Relaxed structures: LaZrN2

In LaZrN2, one Zr atom in 7 was replaced by Mo or Pb. All runs used one cell of 28 atoms, in which the atoms and the lattice relaxed.

LaZrN2 (R-3m), relaxed in BEEF-vdW (VASP):
{"group": "R-3m", "cell": {"a": 3.406, "c": 17.685}, "sites": [["La", "3a", 0, 0, 0], ["N", "6c", 0, 0, 0.2355], ["Zr", "3b", 0, 0, 0.5]]}

LaZrN2 (R-3m), relaxed in r2SCAN+SOC (our DFT code):
{"group": "R-3m", "cell": {"a": 3.385, "c": 17.686}, "sites": [["La", "3a", 0, 0, 0], ["N", "6c", 0, 0, 0.235], ["Zr", "3b", 0, 0, 0.5]]}

LaZrN2 (R-3m), relaxed in HSE06 (our DFT code):
{"group": "R-3m", "cell": {"a": 3.37, "c": 17.608}, "sites": [["La", "3a", 0, 0, 0], ["N", "6c", 0, 0, 0.2349], ["Zr", "3b", 0, 0, 0.5]]}

Mo substituting for Zr in LaZrN2 (R-3m), 1 in 7, relaxed in r2SCAN (our DFT code):
{"group": "R-3", "cell": {"a": 8.933, "c": 17.518}, "sites": [["La", "3b", 0, 0, 0.5], ["La", "18f", 0.0464, 0.2348, 0.1649], ["Mo", "3a", 0, 0, 0], ["N", "6c", 0, 0, 0.2659], ["N", "18f", 0.0458, 0.2387, 0.4022], ["N", "18f", 0.0476, 0.2392, 0.9308], ["Zr", "18f", 0.0505, 0.2413, 0.6668]]}

Mo substituting for Zr in LaZrN2 (R-3m), 1 in 7, relaxed in PBEsol (our DFT code):
{"group": "R-3", "cell": {"a": 8.832, "c": 17.407}, "sites": [["La", "3a", 0, 0, 0], ["La", "18f", 0.0458, 0.8106, 0.6656], ["Mo", "3b", 0, 0, 0.5], ["N", "6c", 0, 0, 0.2345], ["N", "18f", 0.0463, 0.8076, 0.9023], ["N", "18f", 0.0466, 0.8113, 0.4311], ["Zr", "18f", 0.0501, 0.8094, 0.1667]]}

Mo substituting for Zr in LaZrN2 (R-3m), 1 in 7, relaxed in BEEF-vdW (VASP):
{"group": "R-3", "cell": {"a": 8.99, "c": 17.529}, "sites": [["La", "3b", 0, 0, 0.5], ["La", "18f", 0.0467, 0.2351, 0.165], ["Mo", "3a", 0, 0, 0], ["N", "6c", 0, 0, 0.2655], ["N", "18f", 0.0457, 0.2387, 0.4026], ["N", "18f", 0.0478, 0.24, 0.9302], ["Zr", "18f", 0.0506, 0.2414, 0.6669]]}

Mo substituting for Zr in LaZrN2 (R-3m), 1 in 7, relaxed in r2SCAN+SOC (our DFT code):
{"group": "R-3", "cell": {"a": 8.935, "c": 17.508}, "sites": [["La", "3a", 0, 0, 0], ["La", "18f", 0.0464, 0.8116, 0.6649], ["Mo", "3b", 0, 0, 0.5], ["N", "6c", 0, 0, 0.2341], ["N", "18f", 0.0458, 0.8071, 0.9022], ["N", "18f", 0.0476, 0.8082, 0.4307], ["Zr", "18f", 0.0505, 0.8092, 0.1669]]}

Mo substituting for Zr in LaZrN2 (R-3m), 1 in 7, relaxed in HSE06 (our DFT code):
{"group": "R-3", "cell": {"a": 8.906, "c": 17.393}, "sites": [["La", "3a", 0, 0, 0], ["La", "18f", 0.0465, 0.8121, 0.6645], ["Mo", "3b", 0, 0, 0.5], ["N", "6c", 0, 0, 0.2341], ["N", "18f", 0.0456, 0.8068, 0.9024], ["N", "18f", 0.0478, 0.8068, 0.4302], ["Zr", "18f", 0.0508, 0.8089, 0.167]]}

Pb substituting for Zr in LaZrN2 (R-3m), 1 in 7, relaxed in r2SCAN (our DFT code):
{"group": "R-3", "cell": {"a": 9.156, "c": 17.481}, "sites": [["La", "3a", 0, 0, 0], ["La", "18f", 0.0526, 0.8142, 0.6653], ["N", "6c", 0, 0, 0.2349], ["N", "18f", 0.0453, 0.8068, 0.9032], ["N", "18f", 0.0573, 0.785, 0.4269], ["Pb", "3b", 0, 0, 0.5], ["Zr", "18f", 0.0446, 0.8101, 0.167]]}

Pb substituting for Zr in LaZrN2 (R-3m), 1 in 7, relaxed in PBEsol (our DFT code):
{"group": "R-3", "cell": {"a": 9.072, "c": 17.322}, "sites": [["La", "3a", 0, 0, 0], ["La", "18f", 0.0527, 0.8144, 0.6649], ["N", "6c", 0, 0, 0.2356], ["N", "18f", 0.0456, 0.8071, 0.9033], ["N", "18f", 0.057, 0.7857, 0.4266], ["Pb", "3b", 0, 0, 0.5], ["Zr", "18f", 0.044, 0.8101, 0.1669]]}

Pb substituting for Zr in LaZrN2 (R-3m), 1 in 7, relaxed in BEEF-vdW (VASP):
{"group": "R-3", "cell": {"a": 9.212, "c": 17.515}, "sites": [["La", "3a", 0, 0, 0], ["La", "18f", 0.0528, 0.814, 0.6653], ["N", "6c", 0, 0, 0.2354], ["N", "18f", 0.0454, 0.807, 0.9034], ["N", "18f", 0.0576, 0.7854, 0.4263], ["Pb", "3b", 0, 0, 0.5], ["Zr", "18f", 0.0444, 0.8103, 0.167]]}

Pb substituting for Zr in LaZrN2 (R-3m), 1 in 7, relaxed in r2SCAN+SOC (our DFT code):
{"group": "R-3", "cell": {"a": 9.158, "c": 17.467}, "sites": [["La", "3b", 0, 0, 0.5], ["La", "18f", 0.0525, 0.2381, 0.1651], ["N", "6c", 0, 0, 0.2651], ["N", "18f", 0.0453, 0.2385, 0.4032], ["N", "18f", 0.0575, 0.2729, 0.9269], ["Pb", "3a", 0, 0, 0], ["Zr", "18f", 0.0445, 0.2344, 0.667]]}

Pb substituting for Zr in LaZrN2 (R-3m), 1 in 7, relaxed in HSE06 (our DFT code):
{"group": "R-3", "cell": {"a": 9.12, "c": 17.395}, "sites": [["La", "3a", 0, 0, 0], ["La", "18f", 0.0527, 0.814, 0.6654], ["N", "6c", 0, 0, 0.235], ["N", "18f", 0.0455, 0.8067, 0.9032], ["N", "18f", 0.0573, 0.7853, 0.4271], ["Pb", "3b", 0, 0, 0.5], ["Zr", "18f", 0.0447, 0.81, 0.167]]}
